Relaxed structures from a DFT study of these cases:
- a Si dangling bond (backed by two O and one Si) with added H near the interface of SiO2 on Si(111)
- a Si dangling bond (backed by two O and one Si) near the interface of SiO2 on Si(111)

They can include metastable forms and reference structures, such as a clean host or a free molecule. Learned potentials proposed many of the starting structures, and made any amorphous part.

A periodic cell (H7O85Si182, charge -1), relaxed in r2SCAN:
274
Lattice="11.5491 0 0 0 13.3358 0 -0.2515 0.7446 30.4363" pbc="T T T"
Si 9.519 3.629 0.55
Si 7.592 0.199 0.625
Si 9.569 10.273 0.649
Si 11.417 0.293 0.684
Si 1.933 3.46 0.727
Si 0.013 6.909 0.718
Si 3.728 6.939 0.721
Si 1.826 10.302 0.656
Si 5.589 10.346 0.675
Si 3.759 0.398 0.771
Si 5.646 3.605 0.793
Si 7.594 6.861 0.83
Si 7.572 9.179 1.326
Si 7.619 2.456 1.352
Si 11.436 2.517 1.431
Si 11.483 9.156 1.443
Si 1.826 12.531 1.423
Si 1.874 5.725 1.48
Si 9.59 5.815 1.466
Si 3.713 9.173 1.464
Si 5.652 12.533 1.498
Si 9.521 12.48 1.466
Si 5.634 5.822 1.559
Si 3.796 2.509 1.741
Si 7.62 2.451 3.738
Si 7.599 9.17 3.728
Si 11.453 2.5 3.811
Si 1.853 5.78 3.842
Si 9.57 5.809 3.82
Si 3.73 9.171 3.804
Si 11.476 9.163 3.791
Si 1.829 12.507 3.802
Si 9.53 12.486 3.821
Si 5.664 5.825 3.891
Si 5.67 12.503 3.851
Si 3.772 2.496 4.032
Si 7.624 4.677 4.539
Si 9.538 8.059 4.537
Si 9.534 1.376 4.599
Si 11.47 4.701 4.634
Si 1.831 8.024 4.594
Si 5.667 8.08 4.559
Si 3.739 11.385 4.619
Si 7.602 11.369 4.588
Si 11.461 11.38 4.598
Si 1.808 1.37 4.652
Si 5.723 1.37 4.662
Si 3.761 4.727 4.715
Si 7.63 4.654 6.879
Si 5.648 8.089 6.898
Si 9.584 8.069 6.891
Si 1.823 1.361 7.012
Si 5.718 1.368 7.012
Si 9.543 1.378 6.967
Si 3.771 4.718 7.045
Si 11.477 4.705 6.986
Si 1.844 8.03 6.957
Si 3.759 11.377 6.986
Si 7.621 11.366 6.956
Si 11.463 11.371 6.964
Si 7.605 6.932 7.325
Si 7.635 0.245 7.77
Si 11.446 0.246 7.784
Si 3.772 0.263 7.782
Si 1.841 3.592 7.788
Si 5.715 3.603 7.766
Si 9.547 3.601 7.751
Si 3.774 6.943 7.773
Si 11.468 6.931 7.755
Si 1.829 10.248 7.75
Si 5.7 10.276 7.767
Si 9.539 10.261 7.765
H 7.601 6.925 8.953
Si 1.86 3.594 10.139
Si 5.746 3.596 10.112
Si 9.555 3.594 10.107
Si -0.052 6.935 10.12
Si 3.792 6.934 10.126
Si 1.839 10.239 10.11
Si 5.71 10.262 10.131
Si 9.564 10.259 10.134
Si 7.638 13.57 10.125
Si 11.457 13.58 10.149
Si 3.786 0.263 10.156
Si 7.643 6.93 10.605
Si -0.078 2.481 10.898
Si 3.811 2.513 10.897
Si 7.656 2.458 10.896
Si 1.874 5.815 10.923
Si 3.776 9.152 10.893
Si 1.846 12.457 10.889
Si 5.714 12.473 10.939
Si 5.658 5.78 10.988
Si 9.625 5.793 10.962
Si -0.079 9.136 10.953
Si 7.641 9.215 10.999
Si 9.535 12.472 10.97
Si -0.06 2.482 13.247
Si 7.68 2.454 13.249
Si 3.781 9.146 13.237
Si 1.843 12.434 13.238
Si 3.829 2.533 13.251
Si 1.898 5.806 13.292
Si 5.687 5.781 13.33
Si 9.622 5.808 13.291
Si -0.083 9.123 13.336
Si 7.653 9.188 13.34
Si 5.723 12.478 13.312
Si 9.519 12.483 13.353
Si 1.903 1.358 13.859
Si 5.733 1.395 14.029
Si 7.682 4.685 13.953
Si 5.712 8.038 13.972
Si 3.782 11.35 14.035
Si 9.592 1.382 14.128
Si -0.016 4.685 14.073
Si 1.884 8.027 14.064
Si 9.53 8.006 14.149
Si -0.104 11.36 14.079
Si 3.772 4.705 14.229
Si 7.61 11.374 14.24
Si 1.947 1.341 16.146
Si 7.716 4.646 16.266
Si 5.706 8.036 16.289
Si 5.732 1.405 16.372
Si 0.014 4.701 16.413
Si 1.901 8.029 16.42
Si 3.755 11.337 16.385
Si 11.392 11.354 16.437
Si 9.623 1.401 16.523
Si 9.495 7.942 16.543
Si 3.787 4.717 16.67
Si 7.564 11.34 16.659
Si 3.817 13.577 17.048
Si 1.783 10.267 17.112
Si 0.084 13.613 17.082
Si 1.838 3.442 17.189
Si 5.822 3.629 17.174
Si 7.467 6.782 17.171
Si -0.021 6.923 17.188
Si 7.622 13.649 17.198
Si 9.639 3.67 17.261
Si 3.865 7.039 17.329
Si 5.569 10.152 17.301
Si 9.51 10.158 17.325
H 3.778 13.609 18.529
O 6.934 6.46 18.73
O 1.664 10.304 18.75
O 0.543 13.777 18.674
O 7.434 0.565 18.826
O 1.547 2.981 18.768
O 6.177 3.853 18.785
O 9.745 3.893 18.908
O 4.138 7.434 18.939
O 5.243 9.849 18.918
O 9.586 9.937 18.979
Si 0.174 6.824 19.514
Si 1.202 1.618 19.571
Si 6.582 5.161 19.661
H 1.21 5.84 19.908
Si 4.537 8.721 19.875
O 10.255 6.28 20.055
O 0.603 8.285 20.141
O 7.985 11.671 20.064
Si 9.536 4.823 20.229
Si 1.618 9.559 20.172
Si 8.037 13.279 20.17
O 2.539 1.066 20.294
Si 8.912 10.385 20.376
O 9.548 13.786 20.377
O 7.942 4.899 20.497
O 3.143 9.185 20.558
O 0.136 1.914 20.746
O 5.316 5.369 20.666
O 7.993 9.246 21.058
O 5.536 8.478 21.153
O 1.114 10.647 21.249
O 7.206 13.758 21.437
Si 10.648 0.902 21.461
O 4.778 1.398 21.548
O 10.042 10.753 21.451
O 10.167 4.174 21.55
Si 3.179 1.457 21.713
Si 6.714 9.168 22.049
Si -0.12 11.302 22.037
O -0.13 12.915 21.967
O 2.722 2.954 22.15
Si 5.19 5.518 22.27
Si 6.034 0.877 22.405
O 1.374 6.786 22.593
O 6.303 10.643 22.582
O 10.022 1.789 22.673
O 6.635 6.112 22.668
O 3.934 6.445 22.743
Si 10.446 3.351 22.895
O 2.671 13.768 22.87
H 0.59 7.2 22.959
O 5.12 4.111 23.067
O 0.437 3.426 23.29
O 5.557 12.993 23.323
O 6.617 2.016 23.375
Si 2.006 3.384 23.545
O 7.098 8.424 23.46
Si 2.555 6.337 23.61
O -0.014 10.85 23.571
Si 6.034 11.568 23.875
Si 7.016 6.904 24.007
Si 5.993 3.279 24.137
O 9.696 4.027 24.141
O 2.475 4.805 24.091
Si 2.285 0.702 24.428
O 8.417 6.343 24.626
O 2.37 2.292 24.68
O 0.76 13.606 24.686
O 7.216 4.076 24.796
O 4.82 11.033 24.792
O 7.338 11.746 24.834
O 2.297 10.874 24.934
H 9.871 13.066 24.856
O 5.782 6.617 25.042
O 2.379 7.16 25.003
Si 0.715 10.586 24.974
Si 8.635 4.779 25.066
O 0.572 9.023 25.299
O 5.025 2.844 25.353
O 3.316 13.236 25.377
Si 3.548 11.645 25.581
Si 11.109 13.063 25.631
Si 1.473 7.942 26.09
O 0.026 11.558 26.068
Si 7.54 11.978 26.428
O 9.067 4.672 26.618
Si 5.723 6.265 26.63
O 7.513 13.547 26.807
Si 5.075 3.246 26.92
O 8.943 11.3 26.871
O 10.921 13.984 26.932
O 5.787 4.702 27.023
O 0.349 7.128 26.952
O 7.035 7.026 27.141
O 2.478 8.608 27.174
O 6.364 11.249 27.234
O 3.759 11.412 27.169
O 4.354 6.8 27.263
O 3.613 3.315 27.574
O 5.899 2.117 27.717
O 8.463 2.421 27.799
O 10.914 3.166 27.786
O 10.63 9.375 27.784
Si 7.291 1.343 27.943
O 1.543 1.774 27.903
Si 9.399 3.721 27.888
Si -0.057 1.67 28.031
Si 3.757 8.084 28.02
O 4.902 9.218 28.047
Si 5.026 10.826 27.996
O 9.465 7.054 28.073
Si 10.907 7.786 28.065
Si 9.308 10.278 28.072
O 8.066 9.241 28.225
Si 7.966 7.629 28.28
Si 2.667 2.634 28.684
O 9.204 4.451 29.322
O 9.453 11.124 29.434
O 7.306 14.034 29.42
O 11.058 1.092 29.473
O 0.013 7.605 29.52
O 3.346 7.67 29.511
O 5.084 11.38 29.499
O 3.495 1.577 29.601
O 1.962 3.814 29.564
H 1.582 11.039 29.598
H 5.215 4.369 29.749
O 7.266 7.224 29.659

A periodic cell (H7O85Si182, charge -1), relaxed in r2SCAN:
274
Lattice="11.5491 0 0 0 13.3358 0 -0.2515 0.7446 30.4363" pbc="T T T"
Si 7.61 0.199 0.64
Si 9.535 3.626 0.558
Si 11.43 0.282 0.685
Si 1.948 3.453 0.734
Si 0.025 6.902 0.729
Si 3.748 6.939 0.724
Si 1.847 10.278 0.709
Si 5.604 10.336 0.687
Si 9.582 10.264 0.666
Si 3.775 0.39 0.775
Si 5.667 3.598 0.807
Si 7.611 6.856 0.838
Si 7.586 9.169 1.345
Si 7.64 2.459 1.384
Si 11.45 2.505 1.433
Si 1.842 12.522 1.429
Si 1.895 5.722 1.475
Si 9.603 5.808 1.481
Si 11.487 9.14 1.482
Si 3.747 9.158 1.513
Si 5.669 12.526 1.501
Si 9.536 12.473 1.48
Si 5.65 5.82 1.564
Si 3.812 2.501 1.746
Si 7.649 2.462 3.777
Si 11.457 2.484 3.812
Si 1.875 5.782 3.837
Si 9.582 5.801 3.839
Si 11.474 9.145 3.836
Si 7.614 9.161 3.751
Si 1.842 12.5 3.807
Si 9.544 12.497 3.838
Si 5.676 5.826 3.895
Si 3.77 9.155 3.858
Si 5.689 12.501 3.857
Si 3.787 2.488 4.038
Si 7.624 4.689 4.572
Si 11.499 4.688 4.622
Si 1.847 8.021 4.612
Si 9.531 8.044 4.591
Si 5.705 8.061 4.628
Si 3.756 11.385 4.629
Si 7.619 11.367 4.604
Si 11.469 11.377 4.61
Si 1.817 1.365 4.657
Si 5.74 1.369 4.671
Si 9.547 1.376 4.653
Si 3.774 4.722 4.724
Si 7.587 4.715 6.922
Si 1.823 1.349 7.018
Si 5.731 1.352 7.018
Si 9.539 1.515 7.023
Si -0.007 4.71 6.956
Si 1.845 8.039 6.972
Si 9.544 8.034 6.963
Si 5.716 8.055 6.988
Si 3.766 11.382 6.993
Si 7.628 11.374 6.972
Si 11.468 11.393 6.972
Si 3.78 4.714 7.054
Si 1.835 10.259 7.745
Si 3.776 0.262 7.78
Si 7.672 0.261 7.757
Si 11.412 0.277 7.771
Si 1.859 3.579 7.778
Si 5.714 3.582 7.755
Si 3.781 6.95 7.768
Si 7.626 6.917 7.761
Si 11.47 6.918 7.751
Si 5.697 10.274 7.763
Si 9.552 10.257 7.754
Si 9.553 3.902 7.866
H 9.574 5.508 8.452
Si 3.781 0.257 10.15
Si 1.848 3.582 10.131
Si 5.742 3.585 10.106
Si -0.059 6.917 10.112
Si 3.785 6.918 10.117
Si 7.63 6.916 10.128
Si 1.834 10.234 10.102
Si 5.704 10.256 10.124
Si 9.557 10.25 10.127
Si 7.631 13.557 10.111
Si 11.454 13.566 10.133
Si 9.554 3.558 10.171
Si 7.641 2.43 10.905
Si -0.079 2.45 10.909
Si 3.803 2.509 10.887
Si 1.865 5.808 10.912
Si 5.699 5.8 10.91
Si 9.567 5.805 10.868
Si -0.083 9.124 10.942
Si 3.767 9.141 10.876
Si 7.632 9.145 10.914
Si 1.84 12.449 10.88
Si 5.708 12.468 10.93
Si 9.528 12.463 10.957
Si 7.66 2.449 13.25
Si -0.069 2.472 13.248
Si 3.821 2.531 13.238
Si 9.587 5.832 13.223
Si 3.766 9.142 13.219
Si 1.834 12.435 13.229
Si 1.881 5.803 13.276
Si 5.695 5.784 13.273
Si -0.097 9.122 13.323
Si 7.645 9.158 13.281
Si 5.71 12.476 13.3
Si 9.507 12.475 13.335
Si 1.896 1.357 13.862
Si 7.675 4.689 13.94
Si 5.715 1.391 14.034
Si -0.057 4.697 14.028
Si 5.699 8.033 13.953
Si 3.77 11.347 14.027
Si 9.576 1.375 14.123
Si 1.869 8.023 14.055
Si 9.514 8.002 14.14
Si -0.116 11.361 14.072
Si 3.774 4.717 14.187
Si 7.592 11.344 14.195
Si 1.938 1.334 16.146
Si 7.697 4.65 16.255
Si 5.695 8.033 16.273
Si 5.714 1.4 16.376
Si -0.016 4.703 16.377
Si 1.886 8.028 16.413
Si 3.743 11.332 16.376
Si 11.379 11.355 16.432
Si 9.608 1.398 16.518
Si 9.478 7.942 16.534
Si 3.778 4.723 16.638
Si 7.552 11.324 16.623
Si 1.769 10.266 17.105
Si 0.07 13.613 17.081
Si 3.803 13.568 17.054
Si 1.817 3.446 17.161
Si 5.806 3.63 17.166
Si 9.62 3.67 17.247
Si 7.452 6.782 17.166
Si -0.038 6.921 17.176
Si 7.61 13.639 17.183
Si 3.855 7.041 17.317
Si 5.559 10.146 17.286
Si 9.497 10.155 17.32
H 3.762 13.587 18.534
O 1.522 2.997 18.745
O 6.918 6.463 18.725
O 1.654 10.306 18.742
O 0.539 13.785 18.669
O 7.422 0.536 18.812
O 6.152 3.86 18.778
O 9.736 3.9 18.893
O 4.135 7.431 18.927
O 5.241 9.844 18.905
O 9.569 9.94 18.973
Si 0.162 6.822 19.504
Si 1.195 1.634 19.558
Si 6.567 5.163 19.657
H 1.198 5.838 19.895
Si 4.535 8.718 19.866
O 10.244 6.281 20.049
O 0.595 8.284 20.128
O 7.977 11.667 20.08
Si 9.525 4.823 20.219
Si 1.613 9.557 20.163
Si 8.031 13.275 20.164
O 2.539 1.096 20.279
Si 8.907 10.38 20.378
O 9.544 13.787 20.36
O 7.931 4.896 20.484
O 3.139 9.181 20.543
O 0.129 1.919 20.736
O 5.309 5.368 20.671
O 5.531 8.483 21.148
O 7.991 9.239 21.061
O 1.114 10.643 21.243
Si 10.642 0.901 21.447
O 10.044 10.742 21.448
O 7.205 13.775 21.425
O 4.775 1.403 21.545
O 10.155 4.172 21.539
Si 3.176 1.472 21.704
Si -0.119 11.301 22.031
O -0.136 12.914 21.952
O 2.724 2.969 22.143
Si 6.71 9.166 22.051
Si 5.188 5.517 22.277
Si 6.034 0.883 22.4
O 1.378 6.808 22.59
O 6.307 10.642 22.589
O 10.014 1.786 22.66
O 6.635 6.107 22.671
O 3.934 6.448 22.748
Si 10.439 3.349 22.884
O 2.663 13.78 22.856
H 0.597 7.225 22.961
O 5.116 4.113 23.079
O 0.431 3.421 23.273
O 5.566 12.995 23.317
O 6.618 2.02 23.372
Si 1.999 3.391 23.537
O 7.093 8.42 23.46
Si 2.552 6.346 23.61
O -0.005 10.855 23.567
Si 6.041 11.573 23.88
Si 7.017 6.901 24.01
Si 5.996 3.279 24.144
O 9.694 4.024 24.134
O 2.457 4.814 24.085
Si 2.282 0.709 24.417
O 8.419 6.341 24.627
O 2.367 2.299 24.671
O 0.758 13.61 24.676
O 7.22 4.073 24.804
O 4.825 11.042 24.796
O 7.342 11.754 24.842
O 2.302 10.878 24.939
H 9.87 13.071 24.857
O 5.785 6.615 25.048
O 2.381 7.165 25.005
Si 0.719 10.59 24.973
Si 8.641 4.777 25.067
O 0.575 9.027 25.299
O 5.032 2.837 25.361
O 3.315 13.243 25.365
Si 3.551 11.655 25.583
Si 11.11 13.068 25.627
Si 1.477 7.947 26.093
O 0.028 11.564 26.064
Si 7.548 11.988 26.437
O 9.085 4.673 26.617
Si 5.727 6.263 26.636
O 7.527 13.558 26.814
Si 5.082 3.243 26.927
O 8.95 11.308 26.884
O 10.927 13.992 26.927
O 5.79 4.7 27.028
O 0.356 7.134 26.958
O 7.041 7.021 27.149
O 2.483 8.614 27.174
O 6.37 11.271 27.248
O 3.765 11.43 27.172
O 4.357 6.798 27.27
O 3.619 3.308 27.577
O 5.907 2.117 27.728
O 8.47 2.432 27.8
O 10.925 3.165 27.8
O 10.636 9.378 27.782
O 1.552 1.767 27.908
Si 9.412 3.727 27.894
Si 7.304 1.351 27.953
Si -0.048 1.667 28.036
Si 3.767 8.094 28.016
O 4.917 9.223 28.012
Si 5.03 10.832 27.997
O 9.473 7.056 28.075
Si 10.913 7.791 28.071
Si 9.314 10.279 28.079
O 8.07 9.242 28.222
Si 7.973 7.63 28.284
Si 2.677 2.626 28.69
O 9.213 4.454 29.329
O 9.467 11.109 29.45
O 7.327 14.048 29.432
O 11.066 1.075 29.472
O 0.015 7.617 29.528
O 3.367 7.705 29.515
O 5.079 11.355 29.511
O 3.506 1.568 29.604
O 1.974 3.807 29.57
O 7.279 7.228 29.666
H 1.612 10.978 29.652
H 5.247 4.357 29.761

A periodic cell (H7O85Si182, net moment 1 μB), relaxed in r2SCAN:
274
Lattice="11.5491 0 0 0 13.3358 0 -0.2515 0.7446 30.4363" pbc="T T T"
Si 7.608 0.201 0.634
Si 9.536 3.63 0.55
Si 11.433 0.286 0.679
Si 1.95 3.456 0.726
Si 0.026 6.905 0.724
Si 3.748 6.94 0.722
Si 1.848 10.28 0.704
Si 5.603 10.339 0.68
Si 9.583 10.267 0.661
Si 3.775 0.393 0.768
Si 5.666 3.603 0.801
Si 7.611 6.858 0.834
Si 7.586 9.173 1.337
Si 7.639 2.464 1.373
Si 11.452 2.51 1.423
Si 1.844 12.524 1.422
Si 1.894 5.723 1.472
Si 9.604 5.812 1.473
Si 11.487 9.143 1.477
Si 3.748 9.159 1.507
Si 5.669 12.528 1.495
Si 9.537 12.479 1.472
Si 5.651 5.822 1.562
Si 3.814 2.504 1.74
Si 7.614 9.163 3.742
Si 7.639 2.471 3.765
Si 11.47 2.494 3.802
Si 1.875 5.784 3.834
Si 9.583 5.808 3.829
Si 11.474 9.147 3.829
Si 1.844 12.501 3.799
Si 5.687 12.502 3.85
Si 9.544 12.489 3.83
Si 5.675 5.83 3.893
Si 3.77 9.158 3.852
Si 3.788 2.491 4.03
Si 9.549 1.384 4.61
Si 7.629 4.696 4.567
Si 11.494 4.695 4.62
Si 1.847 8.023 4.605
Si 9.531 8.047 4.586
Si 5.706 8.066 4.621
Si 3.757 11.387 4.625
Si 7.617 11.368 4.598
Si 11.473 11.379 4.604
Si 1.821 1.365 4.65
Si 5.739 1.37 4.666
Si 3.775 4.723 4.719
Si 7.59 4.713 6.921
Si 1.833 1.356 7.01
Si 5.722 1.359 7.011
Si 9.545 1.393 6.976
Si -0.012 4.709 6.96
Si 3.781 4.722 7.046
Si 1.854 8.044 6.962
Si 9.543 8.03 6.959
Si 5.707 8.067 6.98
Si 3.768 11.383 6.988
Si 7.632 11.366 6.962
Si 11.466 11.381 6.965
Si -0.062 6.929 7.747
Si 7.643 0.249 7.775
Si 3.776 0.261 7.786
Si 11.447 0.26 7.79
Si 1.864 3.58 7.789
Si 5.713 3.585 7.766
Si 9.556 3.728 7.802
Si 7.609 6.926 7.756
Si 3.78 6.953 7.775
Si 1.837 10.262 7.751
Si 5.699 10.281 7.771
Si 9.551 10.254 7.763
H 9.522 5.28 8.352
Si 1.855 3.586 10.139
Si 5.736 3.589 10.113
Si -0.061 6.915 10.114
Si 3.785 6.925 10.123
Si 7.63 6.914 10.13
Si 1.833 10.232 10.107
Si 5.707 10.258 10.13
Si 9.558 10.254 10.133
Si 7.633 13.563 10.128
Si 11.456 13.567 10.15
Si 3.781 0.255 10.154
Si 9.559 3.566 10.162
Si 7.638 2.441 10.907
Si -0.072 2.458 10.91
Si 3.804 2.504 10.896
Si 1.866 5.809 10.918
Si 5.696 5.8 10.918
Si 9.567 5.807 10.902
Si -0.087 9.125 10.945
Si 3.769 9.147 10.885
Si 7.636 9.146 10.919
Si 1.842 12.447 10.89
Si 5.708 12.47 10.941
Si 9.53 12.464 10.969
Si 3.821 2.534 13.245
Si 9.587 5.832 13.248
Si 3.767 9.146 13.226
Si 1.835 12.436 13.237
Si -0.073 2.475 13.252
Si 7.665 2.453 13.254
Si 1.882 5.808 13.282
Si 5.693 5.788 13.279
Si -0.095 9.123 13.327
Si 7.644 9.159 13.285
Si 5.711 12.477 13.31
Si 9.507 12.476 13.345
Si 1.895 1.36 13.862
Si 7.669 4.689 13.948
Si 5.717 1.393 14.036
Si -0.051 4.697 14.037
Si 5.699 8.036 13.96
Si 3.77 11.35 14.036
Si 9.576 1.376 14.131
Si 1.87 8.027 14.063
Si 9.515 8.008 14.146
Si -0.115 11.362 14.078
Si 3.773 4.72 14.194
Si 7.593 11.345 14.203
Si 1.935 1.337 16.146
Si 7.698 4.652 16.262
Si 5.695 8.036 16.278
Si 5.716 1.404 16.378
Si -0.015 4.708 16.385
Si 1.885 8.031 16.419
Si 3.742 11.336 16.384
Si 11.379 11.356 16.438
Si 9.608 1.401 16.525
Si 9.479 7.941 16.54
Si 3.777 4.726 16.644
Si 7.553 11.325 16.631
Si 1.769 10.269 17.111
Si 0.071 13.615 17.083
Si 3.803 13.574 17.052
Si 1.817 3.447 17.165
Si 5.806 3.633 17.17
Si 7.452 6.785 17.171
Si -0.036 6.923 17.183
Si 7.609 13.641 17.188
Si 9.621 3.672 17.253
Si 3.854 7.044 17.323
Si 5.558 10.149 17.293
Si 9.498 10.155 17.325
H 3.759 13.603 18.532
O 1.522 2.996 18.744
O 6.918 6.464 18.726
O 1.653 10.309 18.745
O 0.543 13.786 18.666
O 7.42 0.541 18.813
O 6.154 3.863 18.777
O 9.737 3.905 18.894
O 4.134 7.434 18.928
O 5.24 9.845 18.907
O 9.571 9.933 18.973
Si 0.163 6.825 19.513
Si 1.195 1.634 19.563
Si 6.567 5.165 19.662
H 1.2 5.84 19.897
Si 4.534 8.72 19.872
O 10.243 6.285 20.047
O 0.594 8.288 20.128
O 7.982 11.667 20.063
Si 9.526 4.826 20.224
Si 1.611 9.562 20.169
Si 8.031 13.274 20.165
O 2.54 1.096 20.278
Si 8.907 10.38 20.378
O 9.542 13.79 20.358
O 7.932 4.898 20.484
O 3.137 9.184 20.545
O 0.125 1.92 20.733
O 5.307 5.371 20.671
O 5.532 8.485 21.149
O 7.988 9.242 21.059
O 1.112 10.649 21.245
Si 10.639 0.904 21.449
O 10.043 10.747 21.445
O 7.202 13.761 21.428
O 4.777 1.399 21.542
O 10.16 4.176 21.541
Si 3.178 1.471 21.705
Si -0.122 11.305 22.035
O -0.139 12.917 21.954
O 2.726 2.968 22.143
Si 6.71 9.169 22.053
Si 5.186 5.52 22.278
Si 6.034 0.881 22.401
O 1.375 6.812 22.59
O 6.305 10.646 22.587
O 10.01 1.791 22.659
O 6.634 6.111 22.669
O 3.932 6.451 22.746
Si 10.441 3.351 22.886
O 2.663 13.779 22.856
H 0.587 7.21 22.964
O 5.116 4.115 23.078
O 0.433 3.417 23.273
O 5.563 12.998 23.324
O 6.621 2.023 23.364
Si 2.002 3.391 23.537
O 7.093 8.424 23.461
Si 2.55 6.348 23.609
O -0.01 10.856 23.569
Si 6.038 11.574 23.881
Si 7.017 6.904 24.009
Si 5.999 3.28 24.139
O 9.699 4.03 24.135
O 2.457 4.815 24.084
Si 2.282 0.71 24.417
O 8.418 6.345 24.627
O 2.372 2.299 24.671
O 0.757 13.614 24.676
O 7.222 4.075 24.801
O 4.824 11.041 24.798
O 7.34 11.751 24.843
O 2.3 10.876 24.939
H 9.867 13.073 24.856
O 5.785 6.618 25.047
O 2.381 7.167 25.005
Si 0.716 10.591 24.974
Si 8.641 4.78 25.064
O 0.572 9.029 25.304
O 5.038 2.835 25.358
O 3.313 13.242 25.367
Si 3.549 11.654 25.581
Si 11.109 13.07 25.625
Si 1.476 7.948 26.091
O 0.026 11.566 26.065
Si 7.546 11.987 26.436
O 9.082 4.674 26.616
Si 5.728 6.266 26.634
O 7.527 13.557 26.815
O 10.925 0.658 26.927
Si 5.087 3.245 26.922
O 8.948 11.308 26.886
O 5.793 4.702 27.027
O 0.356 7.133 26.959
O 7.039 7.027 27.15
O 2.481 8.612 27.177
O 3.762 11.428 27.172
O 4.359 6.798 27.273
O 6.371 11.27 27.253
O 3.623 3.312 27.575
O 5.909 2.122 27.731
O 8.475 2.43 27.808
O 10.927 3.17 27.804
O 10.637 9.38 27.789
Si 7.304 1.352 27.949
O 1.552 1.768 27.91
Si 9.412 3.728 27.89
Si -0.049 1.669 28.031
Si 3.766 8.092 28.015
O 4.914 9.223 28.026
Si 5.028 10.833 27.994
O 9.473 7.057 28.081
Si 10.913 7.791 28.068
Si 9.315 10.28 28.079
O 8.072 9.244 28.237
Si 7.973 7.632 28.283
Si 2.679 2.629 28.682
O 9.214 4.457 29.327
O 7.325 14.049 29.432
O 11.068 1.079 29.472
O 0.017 7.616 29.528
O 3.366 7.7 29.517
O 9.471 11.116 29.451
O 5.075 11.361 29.51
O 3.508 1.573 29.603
O 1.979 3.81 29.567
H 1.611 10.979 29.648
O 7.279 7.224 29.667
H 5.246 4.367 29.756
